Relaxed point defects in BaLaAuS3 (Pnma)

Each is one defect in a periodic cell, named by the atoms that it adds and removes. Nearby atoms may have rearranged, and its site needn't be the most stable one. Unless it was free, the lattice is the bulk crystal's, which may come from another functional.

One interstitial Au atom (Au13Ba12La12S36, charge +1), loosely relaxed in r2SCAN:
73
Lattice="-12.3529 0 0 0 0 -12.773 0 -13.3379 0" pbc="T T T"
Ba -10.549 -12.22 -11.964
Ba -10.55 -7.79 -11.965
Ba -10.5 -3.334 -12.006
Au -4.731 -5.61 -11.753
Au -4.73 -1.058 -11.755
Au -4.641 -10.007 -11.712
S -7.477 -12.26 -11.54
S -7.475 -7.751 -11.539
S -7.465 -3.337 -11.534
S -1.146 -3.336 -11.372
S -1.254 -12.248 -11.308
S -1.254 -7.761 -11.306
Au -3.383 -3.335 -10.484
S -10.514 -10.003 -9.763
S -10.527 -5.532 -9.764
S -10.528 -1.135 -9.764
La -7.386 -10.006 -9.743
La -7.504 -5.551 -9.687
La -7.508 -1.119 -9.691
S -4.363 -5.494 -9.457
S -4.366 -1.182 -9.458
S -4.336 -10.007 -9.427
La -1.209 -10.003 -9.444
La -1.128 -5.607 -9.378
La -1.13 -1.063 -9.38
S -7.419 -12.236 -7.846
S -7.422 -7.775 -7.848
S -7.442 -3.333 -7.802
S -1.306 -12.206 -7.613
S -1.307 -7.8 -7.611
S -1.313 -3.333 -7.605
Au -10.82 -10.004 -7.475
Au -10.795 -5.542 -7.466
Au -10.795 -1.128 -7.466
Ba -4.379 -12.234 -7.245
Ba -4.382 -7.776 -7.246
Ba -4.393 -3.337 -7.123
Ba -7.982 -10.003 -5.578
Ba -7.972 -5.576 -5.517
Ba -7.975 -1.095 -5.515
Au -1.541 -12.22 -5.319
Au -1.543 -7.791 -5.317
Au -1.527 -3.336 -5.304
S -11.06 -10.006 -5.178
S -11.051 -5.563 -5.176
S -11.05 -1.11 -5.176
S -4.918 -10.005 -4.979
S -4.917 -5.573 -4.931
S -4.92 -1.097 -4.933
La -11.136 -12.221 -3.354
S -8.009 -12.196 -3.354
La -11.136 -7.79 -3.354
S -8.009 -7.809 -3.353
La -11.154 -3.334 -3.361
S -8.014 -3.334 -3.348
La -4.962 -12.198 -3.065
La -4.96 -7.811 -3.068
S -1.839 -12.214 -3.035
S -1.84 -7.799 -3.034
La -4.973 -3.334 -3.038
S -1.849 -3.339 -3.016
S -11.109 -10.005 -1.463
S -11.122 -5.556 -1.468
S -11.121 -1.114 -1.467
S -4.906 -5.588 -1.272
S -4.903 -1.08 -1.274
S -4.876 -10.002 -1.233
Au -7.708 -12.233 -1.067
Au -7.708 -7.778 -1.066
Au -7.699 -3.333 -1.063
Ba -1.824 -5.597 -0.855
Ba -1.825 -1.077 -0.859
Ba -1.801 -10.005 -0.836

One interstitial Au atom (Au13Ba12La12S36, charge +2, atomic moments summing to 0.7 μB), loosely relaxed in r2SCAN:
73
Lattice="-12.3529 0 0 0 0 -12.773 0 -13.3379 0" pbc="T T T"
Ba -10.463 -12.233 -12.028
Ba -10.519 -7.779 -11.954
Ba -10.525 -3.356 -12.03
Au -4.613 -9.979 -11.707
Au -4.644 -5.422 -11.702
Au -5.119 -0.692 -11.736
S -7.181 -12.495 -11.618
S -7.43 -7.781 -11.532
S -7.477 -3.307 -11.494
S -1.23 -3.384 -11.392
S -1.17 -12.233 -11.309
S -1.219 -7.759 -11.296
Au -3.375 -2.752 -10.631
S -10.406 -10.063 -9.801
S -10.503 -5.515 -9.767
S -10.54 -1.124 -9.789
La -7.302 -9.997 -9.736
La -7.436 -5.564 -9.712
La -7.643 -1.224 -9.531
S -4.626 -1.117 -9.459
S -4.294 -9.999 -9.424
La -1.15 -9.982 -9.44
La -1.14 -5.589 -9.36
S -4.301 -5.434 -9.42
La -1.012 -1.002 -9.343
S -7.399 -7.806 -7.872
S -7.422 -12.235 -7.843
S -7.462 -3.392 -7.736
S -1.301 -12.173 -7.587
S -1.267 -7.801 -7.605
S -1.318 -3.274 -7.604
Au -10.762 -10.039 -7.518
Au -10.784 -5.531 -7.473
Au -10.735 -1.138 -7.473
Ba -4.369 -12.187 -7.224
Ba -4.345 -7.732 -7.244
Ba -4.389 -3.314 -7.129
Ba -7.972 -9.986 -5.559
Ba -7.97 -5.587 -5.485
Ba -7.943 -1.095 -5.429
Au -1.546 -12.199 -5.297
Au -1.522 -7.811 -5.315
Au -1.535 -3.277 -5.301
S -11.053 -10.001 -5.224
S -11.053 -5.558 -5.185
S -11.021 -1.114 -5.196
S -4.901 -9.944 -4.983
S -4.906 -5.527 -4.914
S -4.886 -1.065 -4.929
La -11.151 -12.205 -3.381
La -11.136 -7.794 -3.372
La -11.168 -3.338 -3.367
S -8.031 -12.151 -3.343
S -8 -7.806 -3.332
S -7.996 -3.34 -3.307
La -4.887 -12.132 -3.113
S -1.835 -12.203 -3.015
La -4.959 -7.76 -3.043
S -1.832 -7.818 -3.036
La -4.962 -3.308 -3.027
S -1.849 -3.3 -3.011
S -11.079 -10.006 -1.469
S -11.101 -5.566 -1.486
S -11.116 -1.104 -1.48
S -4.904 -0.986 -1.262
S -4.853 -9.983 -1.226
S -4.89 -5.515 -1.218
Au -7.629 -12.341 -1.092
Au -7.676 -7.801 -1.052
Au -7.672 -3.324 -1.025
Ba -1.804 -5.603 -0.883
Ba -1.772 -9.995 -0.821
Ba -1.816 -1.064 -0.818

S in place of one Ba atom (Au12Ba11La12S37, charge +2), loosely relaxed in r2SCAN:
72
Lattice="-12.3529 0 0 0 0 -12.773 0 -13.3379 0" pbc="T T T"
Ba -10.543 -7.844 -12.044
Ba -10.541 -3.266 -12.049
Au -4.596 -10.045 -11.673
Au -4.617 -5.558 -11.683
Au -4.597 -1.07 -11.673
S -7.463 -7.838 -11.59
S -7.464 -3.284 -11.592
S -8.275 -12.229 -11.539
S -1.07 -12.227 -11.253
S -1.217 -7.814 -11.302
S -1.217 -3.298 -11.303
S -10.416 -12.23 -10.96
S -10.472 -10.487 -9.752
S -10.463 -5.554 -9.841
La -7.37 -5.559 -9.813
La -7.191 -9.96 -9.732
La -7.193 -1.16 -9.73
S -10.474 -0.631 -9.748
La -1.387 -10.019 -9.452
La -1.387 -1.095 -9.45
S -4.319 -10.047 -9.375
S -4.32 -5.561 -9.396
La -1.167 -5.556 -9.421
S -4.319 -1.074 -9.374
S -7.398 -12.227 -7.921
S -7.428 -7.838 -7.916
S -7.427 -3.282 -7.915
S -1.296 -12.225 -7.589
S -1.286 -7.827 -7.628
Au -10.77 -5.553 -7.552
S -1.287 -3.283 -7.626
Au -10.895 -10.631 -7.478
Au -10.896 -0.492 -7.475
Ba -4.364 -7.745 -7.171
Ba -4.364 -3.372 -7.17
Ba -4.368 -12.227 -7.083
Ba -7.99 -10 -5.552
Ba -7.965 -5.557 -5.575
Ba -7.988 -1.113 -5.552
Au -1.537 -12.226 -5.286
Au -1.529 -7.807 -5.333
S -11.045 -5.561 -5.264
Au -1.53 -3.305 -5.331
S -11.071 -10.12 -5.242
S -11.07 -0.993 -5.236
S -4.937 -10 -4.909
S -4.915 -5.558 -4.924
S -4.938 -1.113 -4.909
La -11.156 -7.771 -3.439
S -8.012 -7.77 -3.399
La -11.159 -3.348 -3.442
S -8.015 -3.341 -3.4
S -7.959 -12.224 -3.329
La -11.06 -12.225 -3.188
La -4.949 -12.225 -3.001
S -1.827 -12.227 -3.011
La -4.963 -7.775 -3.027
S -1.846 -7.782 -3.049
La -4.965 -3.337 -3.028
S -1.846 -3.337 -3.047
S -11.06 -9.891 -1.575
S -11.063 -1.228 -1.579
S -11.066 -5.558 -1.507
S -4.848 -10.021 -1.173
S -4.87 -5.556 -1.199
S -4.85 -1.089 -1.172
Au -7.707 -7.81 -1.117
Au -7.708 -3.308 -1.119
Au -8.201 -12.222 -1.048
Ba -1.701 -10.014 -0.863
Ba -1.775 -5.558 -0.866
Ba -1.702 -1.1 -0.865

S in place of one Ba atom (Au12Ba11La12S37, charge -2), loosely relaxed in r2SCAN:
72
Lattice="-12.3529 0 0 0 0 -12.773 0 -13.3379 0" pbc="T T T"
Ba -10.591 -7.889 -11.968
Ba -10.586 -3.222 -11.964
S -8.572 -12.235 -11.67
Au -4.62 -9.92 -11.728
Au -4.699 -5.56 -11.737
Au -4.617 -1.197 -11.726
S -7.5 -7.825 -11.543
S -7.5 -3.295 -11.541
S -1.309 -12.222 -11.311
S -1.275 -7.76 -11.333
S -1.274 -3.355 -11.331
S -6.534 -12.232 -11.232
S -10.529 -5.554 -9.833
La -7.461 -5.558 -9.758
La -7.648 -10.082 -9.727
S -10.621 -9.947 -9.659
S -10.623 -1.164 -9.658
La -7.655 -1.042 -9.723
La -1.207 -10.053 -9.464
S -4.397 -5.561 -9.453
La -1.209 -1.055 -9.464
S -4.333 -9.961 -9.434
La -1.211 -5.56 -9.441
S -4.319 -1.161 -9.432
S -7.492 -7.775 -7.857
S -7.491 -3.343 -7.853
S -7.572 -12.23 -7.745
S -1.367 -12.221 -7.583
S -1.351 -7.762 -7.613
S -1.35 -3.349 -7.612
Au -10.796 -5.55 -7.538
Au -10.888 -9.929 -7.379
Au -10.888 -1.182 -7.377
Ba -4.448 -12.227 -7.315
Ba -4.419 -7.801 -7.287
Ba -4.423 -3.319 -7.284
Ba -8.036 -9.984 -5.551
Ba -7.981 -5.556 -5.56
Ba -8.035 -1.136 -5.55
Au -1.579 -12.225 -5.288
Au -1.591 -7.761 -5.319
Au -1.592 -3.351 -5.318
S -11.036 -5.557 -5.24
S -11.089 -10.053 -5.084
S -11.09 -1.061 -5.083
S -4.962 -10.002 -4.973
S -4.931 -5.558 -4.969
S -4.96 -1.112 -4.973
S -7.955 -12.226 -3.431
La -11.212 -7.769 -3.369
S -8.005 -7.756 -3.361
S -8.007 -3.355 -3.358
La -11.211 -3.344 -3.375
La -11.082 -12.226 -3.151
La -4.927 -12.225 -3.069
La -4.955 -7.792 -3.072
La -4.958 -3.322 -3.071
S -1.848 -12.226 -2.997
S -1.881 -7.777 -3.025
S -1.881 -3.34 -3.023
S -11.133 -9.887 -1.533
S -11.117 -5.552 -1.456
S -11.135 -1.231 -1.534
S -4.86 -9.998 -1.263
S -4.895 -5.556 -1.264
S -4.865 -1.113 -1.261
Au -8.33 -12.237 -1.179
Au -7.712 -7.786 -1.071
Au -7.711 -3.332 -1.068
Ba -1.766 -10.031 -0.794
Ba -1.809 -5.562 -0.823
Ba -1.769 -1.077 -0.791

S in place of one Ba atom (Au12Ba11La12S37, charge -4), relaxed in r2SCAN:
72
Lattice="-12.3529 0 0 0 0 -12.773 0 -13.3379 0" pbc="T T T"
S -9.704 -11.227 -12.575
Ba -10.605 -8.038 -12.045
Ba -10.529 -3.245 -11.897
S -6.776 -12.827 -11.662
Au -4.729 -10.012 -11.66
Au -4.664 -5.572 -11.731
Au -4.551 -1.13 -11.683
S -7.507 -7.946 -11.526
S -7.467 -3.489 -11.523
S -1.302 -12.252 -11.28
S -1.295 -7.785 -11.31
S -1.216 -3.371 -11.304
La -8.045 -10.645 -10.461
S -10.539 -5.672 -9.891
La -7.495 -5.725 -9.694
La -7.433 -1.269 -9.676
S -10.719 -9.985 -9.535
S -10.508 -1.199 -9.526
S -4.202 -10.07 -9.426
La -1.216 -10.106 -9.418
S -4.362 -5.6 -9.447
La -1.194 -5.604 -9.449
S -4.25 -1.226 -9.371
La -1.14 -1.076 -9.428
S -7.499 -12.29 -7.949
S -7.428 -3.441 -7.771
S -7.537 -7.675 -7.708
S -1.391 -7.776 -7.595
Au -10.756 -5.464 -7.604
S -1.306 -3.386 -7.616
S -1.34 -12.284 -7.514
Ba -4.413 -12.251 -7.284
Ba -4.509 -7.872 -7.345
Au -10.935 -9.996 -7.247
Ba -4.37 -3.388 -7.242
Au -10.844 -1.016 -7.233
Ba -8.017 -10.025 -5.695
Ba -7.957 -5.534 -5.474
Ba -8.001 -1.055 -5.538
Au -1.732 -7.749 -5.327
S -11.009 -5.269 -5.323
Au -1.528 -3.372 -5.317
Au -1.594 -12.237 -5.21
S -4.957 -10.013 -4.976
S -4.906 -5.579 -4.954
S -4.931 -1.13 -4.981
S -11.01 -10.091 -4.942
S -11.002 -0.807 -4.913
La -11.362 -7.599 -3.607
S -7.827 -12.151 -3.361
S -8.043 -7.8 -3.366
S -7.939 -3.254 -3.335
La -11.123 -3.172 -3.341
La -5.044 -7.81 -3.066
La -4.885 -3.317 -3.076
La -4.929 -12.261 -2.99
S -2.069 -7.678 -3.049
S -1.809 -3.311 -3.025
S -1.929 -12.188 -2.928
La -10.626 -11.956 -2.58
S -11.569 -9.468 -1.73
S -11.097 -5.478 -1.52
S -11.024 -1.201 -1.391
S -4.861 -5.55 -1.257
S -4.995 -9.968 -1.2
S -4.693 -1.217 -1.242
Au -7.725 -7.867 -1.066
Au -7.662 -12.174 -1.007
Au -7.664 -3.365 -1.047
Ba -1.947 -10.01 -0.756
Ba -1.765 -5.556 -0.823
Ba -1.678 -1.055 -0.785

S in place of one Ba atom (Au12Ba11La12S37, charge +1, atomic moments summing to 0.7 μB), loosely relaxed in r2SCAN:
72
Lattice="-12.3529 0 0 0 0 -12.773 0 -13.3379 0" pbc="T T T"
Ba -10.528 -3.241 -12.059
Ba -10.55 -7.834 -12.012
Au -4.671 -10.049 -11.676
Au -4.629 -5.559 -11.694
Au -4.604 -1.096 -11.675
S -7.472 -7.836 -11.562
S -7.457 -3.315 -11.573
S -8.279 -12.337 -11.536
S -1.208 -12.246 -11.279
S -1.245 -7.786 -11.32
S -1.212 -3.299 -11.32
S -10.328 -12.562 -11.065
S -10.472 -5.514 -9.866
La -7.396 -5.579 -9.794
S -10.447 -0.846 -9.764
S -10.51 -10.033 -9.674
La -7.353 -9.974 -9.701
La -7.194 -1.194 -9.704
La -1.279 -10.023 -9.46
La -1.363 -1.08 -9.468
S -4.379 -10.053 -9.391
S -4.336 -5.552 -9.407
La -1.168 -5.559 -9.438
S -4.339 -1.108 -9.377
S -7.404 -12.257 -7.907
S -7.442 -7.818 -7.876
S -7.435 -3.319 -7.884
S -1.289 -12.238 -7.606
S -1.297 -7.802 -7.629
Au -10.757 -5.545 -7.576
S -1.278 -3.288 -7.645
Au -10.847 -0.58 -7.497
Au -10.839 -10.201 -7.435
Ba -4.372 -7.785 -7.219
Ba -4.36 -3.365 -7.185
Ba -4.361 -12.222 -7.137
Ba -7.961 -5.575 -5.557
Ba -7.985 -1.113 -5.552
Ba -7.982 -10.019 -5.529
Au -1.53 -3.302 -5.35
Au -1.515 -12.231 -5.3
Au -1.542 -7.786 -5.331
S -11.022 -5.567 -5.289
S -11.053 -10.081 -5.154
S -11.056 -0.953 -5.224
S -4.93 -10.004 -4.914
S -4.908 -5.563 -4.933
S -4.93 -1.119 -4.919
La -11.179 -3.331 -3.467
La -11.171 -7.766 -3.415
S -7.993 -7.772 -3.375
S -7.991 -3.344 -3.389
S -7.939 -12.236 -3.33
La -11.051 -12.202 -3.163
S -1.854 -3.331 -3.064
La -4.929 -12.229 -3.013
S -1.826 -12.211 -3.021
La -4.951 -7.782 -3.025
S -1.855 -7.781 -3.042
La -4.953 -3.332 -3.031
S -11.063 -1.223 -1.602
S -11.085 -9.884 -1.537
S -11.077 -5.529 -1.515
S -4.868 -10.028 -1.189
S -4.861 -5.55 -1.213
S -4.835 -1.093 -1.179
Au -7.69 -7.802 -1.09
Au -7.672 -3.337 -1.105
Au -8.129 -12.35 -1.049
Ba -1.768 -5.547 -0.854
Ba -1.695 -1.08 -0.865
Ba -1.729 -10.025 -0.828

S in place of one Ba atom (Au12Ba11La12S37, charge -1, atomic moments summing to 0.7 μB), loosely relaxed in r2SCAN:
72
Lattice="-12.3529 0 0 0 0 -12.773 0 -13.3379 0" pbc="T T T"
Ba -10.581 -7.899 -11.974
Ba -10.58 -3.215 -11.978
S -8.401 -12.205 -11.719
Au -4.744 -10.005 -11.699
Au -4.681 -5.56 -11.72
Au -4.718 -1.147 -11.702
S -7.501 -7.852 -11.528
S -7.501 -3.269 -11.529
S -6.394 -12.214 -11.287
S -1.405 -12.224 -11.292
S -1.282 -7.778 -11.324
S -1.282 -3.337 -11.324
S -10.52 -5.554 -9.837
La -7.446 -5.559 -9.772
S -10.574 -10.001 -9.691
S -10.565 -1.101 -9.7
La -7.624 -10.026 -9.641
La -7.614 -1.091 -9.649
La -1.187 -10.059 -9.453
La -1.192 -1.054 -9.458
S -4.405 -9.961 -9.409
S -4.39 -5.559 -9.435
La -1.203 -5.557 -9.434
S -4.401 -1.164 -9.412
S -7.494 -7.768 -7.844
S -7.491 -3.344 -7.849
S -7.553 -12.23 -7.743
S -1.358 -12.227 -7.591
S -1.338 -7.78 -7.622
S -1.339 -3.329 -7.625
Au -10.797 -5.553 -7.543
Au -10.842 -9.996 -7.409
Au -10.838 -1.101 -7.418
Ba -4.437 -12.229 -7.282
Ba -4.417 -7.786 -7.26
Ba -4.417 -3.334 -7.256
Ba -8.028 -9.957 -5.526
Ba -7.985 -5.557 -5.546
Ba -8.03 -1.16 -5.53
Au -1.579 -12.229 -5.296
Au -1.597 -7.776 -5.328
S -11.06 -5.56 -5.251
Au -1.597 -3.34 -5.331
S -11.092 -10.052 -5.116
S -11.097 -1.061 -5.124
S -4.955 -10.001 -4.963
S -4.935 -5.56 -4.964
S -4.956 -1.116 -4.965
S -7.977 -12.23 -3.457
La -11.224 -7.764 -3.386
La -11.225 -3.349 -3.39
S -8.011 -7.755 -3.341
S -8.012 -3.356 -3.343
La -11.125 -12.227 -3.185
La -4.92 -12.23 -3.077
La -4.966 -7.78 -3.067
La -4.967 -3.333 -3.069
S -1.86 -12.228 -3.008
S -1.897 -7.785 -3.036
S -1.897 -3.337 -3.039
S -11.145 -9.886 -1.557
S -11.14 -1.228 -1.559
S -11.121 -5.557 -1.467
Au -8.336 -12.228 -1.213
S -4.872 -10.006 -1.249
S -4.898 -5.556 -1.242
S -4.869 -1.112 -1.249
Au -7.713 -7.79 -1.055
Au -7.713 -3.325 -1.057
Ba -1.782 -10.036 -0.797
Ba -1.806 -5.559 -0.837
Ba -1.779 -1.081 -0.802

S in place of one Ba atom (Au12Ba11La12S37, charge -3, atomic moments summing to 0.7 μB), loosely relaxed in r2SCAN:
72
Lattice="-12.3529 0 0 0 0 -12.773 0 -13.3379 0" pbc="T T T"
Ba -10.578 -3.301 -11.962
S -9.163 -11.272 -11.937
Ba -10.484 -8.106 -11.931
Au -4.673 -10.103 -11.746
Au -4.668 -5.577 -11.74
Au -4.712 -0.908 -11.689
S -7.403 -7.725 -11.556
S -7.508 -3.321 -11.521
S -6.675 -12.499 -11.403
S -1.313 -12.237 -11.288
S -1.225 -7.807 -11.307
S -1.269 -3.393 -11.312
La -7.526 -10.19 -9.917
S -10.538 -5.639 -9.857
La -7.478 -5.578 -9.732
S -10.633 -1.176 -9.673
La -7.732 -1.054 -9.716
S -4.331 -10.017 -9.456
S -10.599 -9.935 -9.469
S -4.365 -5.569 -9.457
La -1.239 -1.086 -9.455
La -1.124 -10.089 -9.431
La -1.193 -5.598 -9.437
S -4.239 -1.16 -9.415
S -7.485 -7.775 -7.87
S -7.514 -12.249 -7.772
S -7.46 -3.346 -7.827
S -1.343 -12.266 -7.56
S -1.375 -7.784 -7.605
Au -10.785 -5.614 -7.561
S -1.337 -3.382 -7.609
Au -10.848 -1.159 -7.374
Ba -4.423 -12.241 -7.3
Ba -4.453 -7.82 -7.326
Ba -4.417 -3.343 -7.303
Au -10.945 -9.907 -7.222
Ba -8.035 -9.991 -5.597
Ba -7.96 -5.573 -5.554
Ba -7.997 -1.139 -5.532
Au -1.567 -12.265 -5.261
Au -1.634 -7.777 -5.315
S -11.033 -5.553 -5.266
Au -1.591 -3.385 -5.315
S -11.051 -1.031 -5.069
S -4.944 -9.998 -4.991
S -4.903 -5.563 -4.979
S -4.911 -1.15 -4.988
S -11.084 -10.112 -4.948
S -7.868 -12.252 -3.443
La -11.23 -7.763 -3.386
S -8.007 -7.782 -3.367
La -11.201 -3.344 -3.377
S -7.977 -3.368 -3.345
La -4.902 -12.252 -3.084
La -4.97 -7.799 -3.09
La -4.947 -3.331 -3.056
S -1.829 -12.26 -2.972
La -10.953 -12.237 -3.029
S -1.924 -7.775 -3.025
S -1.878 -3.369 -3.019
S -11.304 -9.826 -1.575
S -11.115 -5.576 -1.467
S -11.136 -1.286 -1.494
Au -8.342 -11.644 -1.257
S -4.893 -10.027 -1.283
S -4.854 -5.572 -1.269
S -4.821 -1.113 -1.263
Au -7.678 -7.75 -1.079
Au -7.699 -3.339 -1.051
Ba -1.828 -10.045 -0.774
Ba -1.788 -5.595 -0.802
Ba -1.773 -1.11 -0.767

S in place of one La atom (Au12Ba12La11S37, charge +1), relaxed in r2SCAN:
72
Lattice="-12.3529 0 0 0 0 -12.773 0 -13.3379 0" pbc="T T T"
Ba -10.624 -12.227 -12.102
S -7.501 -12.235 -11.779
Au -4.593 -10.008 -11.719
Ba -10.572 -7.785 -11.745
Au -4.629 -5.559 -11.685
Ba -10.572 -3.333 -11.747
Au -4.595 -1.111 -11.718
S -7.48 -7.779 -11.617
S -7.482 -3.343 -11.616
S -1.28 -12.228 -11.315
S -1.291 -7.769 -11.248
S -1.291 -3.349 -11.249
La -7.309 -10.022 -9.862
La -7.31 -1.101 -9.86
La -7.314 -5.56 -9.784
S -10.522 -10.133 -9.622
S -10.513 -5.559 -9.599
S -10.527 -0.99 -9.617
S -4.332 -10.018 -9.425
La -1.247 -10.018 -9.437
S -4.311 -5.561 -9.395
La -1.183 -5.558 -9.352
S -4.334 -1.105 -9.424
La -1.25 -1.098 -9.438
S -7.435 -12.229 -7.934
S -7.392 -7.8 -7.935
S -7.391 -3.32 -7.932
S -1.33 -12.227 -7.557
S -1.232 -7.845 -7.568
S -1.231 -3.269 -7.566
Au -10.801 -10.703 -7.4
Au -10.807 -0.438 -7.39
Au -10.848 -5.567 -7.325
Ba -4.405 -12.227 -7.224
Ba -4.337 -7.79 -7.211
Ba -4.336 -3.33 -7.21
Ba -7.993 -9.914 -5.733
Ba -7.99 -1.201 -5.731
Ba -7.97 -5.557 -5.591
Au -1.714 -12.228 -5.268
Au -1.451 -7.817 -5.279
Au -1.451 -3.303 -5.278
S -11.098 -10.596 -5.082
S -11.103 -0.546 -5.072
S -11.032 -5.558 -5.031
S -5.038 -10.002 -4.946
S -4.925 -5.559 -4.922
S -5.036 -1.113 -4.945
S -10.589 -12.235 -3.892
S -8.432 -12.227 -3.531
S -8.051 -7.835 -3.429
S -8.05 -3.277 -3.428
La -4.762 -12.224 -3.055
La -11.099 -7.75 -3.149
La -11.098 -3.365 -3.15
S -2.028 -12.228 -2.997
La -4.991 -7.779 -3.015
S -1.81 -7.761 -3.01
S -1.81 -3.361 -3.009
La -4.99 -3.335 -3.014
Au -7.91 -12.239 -1.29
S -11.035 -9.763 -1.286
S -11.064 -5.559 -1.331
S -11.038 -1.353 -1.283
S -4.867 -10.004 -1.231
S -4.878 -5.557 -1.209
S -4.869 -1.107 -1.231
Au -7.782 -7.827 -1.132
Au -7.783 -3.288 -1.131
Ba -1.725 -9.999 -0.87
Ba -1.728 -1.119 -0.87
Ba -1.805 -5.56 -0.782

S in place of one La atom (Au12Ba12La11S37, charge -1), relaxed in r2SCAN:
72
Lattice="-12.3529 0 0 0 0 -12.773 0 -13.3379 0" pbc="T T T"
Ba -10.466 -12.232 -12.334
Ba -10.567 -7.739 -11.85
Ba -10.568 -3.391 -11.85
Au -4.584 -9.964 -11.691
Au -4.673 -5.566 -11.681
Au -4.585 -1.169 -11.691
S -7.48 -7.771 -11.509
S -7.482 -3.36 -11.511
S -7.456 -12.236 -11.419
S -1.186 -12.235 -11.409
S -1.297 -7.758 -11.303
S -1.297 -3.372 -11.303
S -10.514 -10.112 -9.852
S -10.514 -1.019 -9.849
La -7.457 -10.007 -9.679
La -7.404 -5.564 -9.662
La -7.456 -1.123 -9.677
S -10.545 -5.564 -9.649
La -1.281 -10.045 -9.512
La -1.281 -1.085 -9.51
S -4.366 -10.015 -9.399
S -4.374 -5.566 -9.391
La -1.231 -5.564 -9.4
S -4.367 -1.12 -9.399
S -7.51 -12.233 -7.767
S -7.474 -7.803 -7.77
S -7.475 -3.327 -7.77
S -1.409 -12.233 -7.668
Au -10.814 -10.341 -7.579
S -1.281 -7.849 -7.632
S -1.279 -3.277 -7.631
Au -10.81 -0.761 -7.578
Au -10.844 -5.571 -7.377
Ba -4.44 -12.236 -7.209
Ba -4.392 -7.8 -7.21
Ba -4.393 -3.328 -7.21
Ba -7.978 -5.564 -5.51
Ba -8.056 -10.118 -5.41
Ba -8.057 -1.007 -5.409
Au -1.7 -12.239 -5.349
S -11.346 -10.464 -5.34
Au -1.485 -7.812 -5.339
Au -1.485 -3.314 -5.339
S -11.342 -0.636 -5.338
S -11.047 -5.565 -5.093
S -4.974 -9.938 -4.97
S -4.975 -1.189 -4.97
S -4.92 -5.564 -4.924
S -10.51 -12.219 -4.533
S -8.048 -7.794 -3.332
La -11.164 -3.348 -3.251
S -8.052 -3.329 -3.333
S -7.605 -12.231 -3.214
La -11.164 -7.781 -3.247
La -4.794 -12.232 -3.076
S -1.958 -12.237 -3.064
S -1.829 -7.752 -3.062
S -1.829 -3.382 -3.062
La -4.997 -7.793 -3.023
La -4.998 -3.332 -3.025
S -11.124 -5.562 -1.447
S -11.048 -9.707 -1.347
S -11.051 -1.423 -1.346
S -4.794 -9.95 -1.211
S -4.893 -5.562 -1.209
S -4.797 -1.175 -1.211
Au -7.74 -7.818 -1.037
Au -7.741 -3.309 -1.039
Au -7.409 -12.234 -0.938
Ba -1.706 -10.041 -0.941
Ba -1.711 -1.09 -0.941
Ba -1.837 -5.566 -0.817

S in place of one La atom (Au12Ba12La11S37, charge -3), relaxed in r2SCAN:
72
Lattice="-12.3529 0 0 0 0 -12.773 0 -13.3379 0" pbc="T T T"
Ba -10.483 -12.154 -12.363
Ba -10.56 -7.669 -11.864
Ba -10.554 -3.445 -11.809
Au -4.601 -9.952 -11.663
Au -4.655 -5.534 -11.684
Au -4.581 -1.107 -11.68
S -7.471 -7.734 -11.458
S -7.452 -3.356 -11.457
S -7.433 -12.172 -11.445
S -1.228 -12.187 -11.387
S -1.3 -7.749 -11.296
S -1.315 -3.348 -11.303
S -10.465 -0.907 -10.082
S -10.489 -10.084 -9.924
La -7.457 -1.064 -9.698
La -7.471 -9.986 -9.64
S -10.592 -5.576 -9.551
La -7.412 -5.546 -9.613
La -1.253 -1.061 -9.519
S -4.355 -10.013 -9.371
La -1.164 -10.025 -9.446
S -4.415 -5.542 -9.385
La -1.292 -5.549 -9.409
S -4.353 -1.053 -9.387
Au -10.651 -1.646 -7.956
S -7.458 -12.211 -7.757
S -7.499 -3.288 -7.792
Au -10.732 -9.595 -7.684
S -7.484 -7.768 -7.748
S -1.399 -7.789 -7.655
S -1.448 -3.285 -7.677
S -1.251 -12.261 -7.63
Au -10.946 -5.553 -7.279
Ba -4.345 -12.198 -7.153
Ba -4.425 -7.77 -7.187
Ba -4.46 -3.29 -7.199
S -10.93 -2.251 -5.799
Ba -8.089 -5.509 -5.477
Ba -8.115 -10.063 -5.376
S -11.067 -9.357 -5.44
Au -1.598 -3.31 -5.359
Ba -8.103 -0.996 -5.394
Au -1.517 -12.245 -5.319
Au -1.556 -7.821 -5.34
S -4.982 -9.93 -4.957
S -11.161 -5.512 -4.99
S -4.974 -1.124 -4.951
S -5.001 -5.52 -4.947
S -11.043 -0.613 -4.532
S -7.964 -7.727 -3.281
S -7.962 -3.301 -3.273
S -7.71 -12.179 -3.245
La -11.111 -7.761 -3.247
La -11.072 -3.21 -3.198
S -2.032 -12.163 -3.074
La -4.947 -7.752 -3.051
S -1.887 -7.715 -3.055
S -1.86 -3.327 -3.066
La -4.877 -12.19 -3.044
La -4.941 -3.303 -3.049
S -11.093 -5.504 -1.37
S -11.088 -9.678 -1.266
S -4.822 -9.906 -1.187
S -4.844 -5.523 -1.213
S -4.806 -1.139 -1.199
S -11.076 -1.388 -1.107
Au -7.476 -12.187 -0.97
Au -7.682 -7.754 -0.989
Au -7.685 -3.297 -0.982
Ba -1.695 -1.038 -0.96
Ba -1.719 -9.986 -0.923
Ba -1.782 -5.53 -0.843
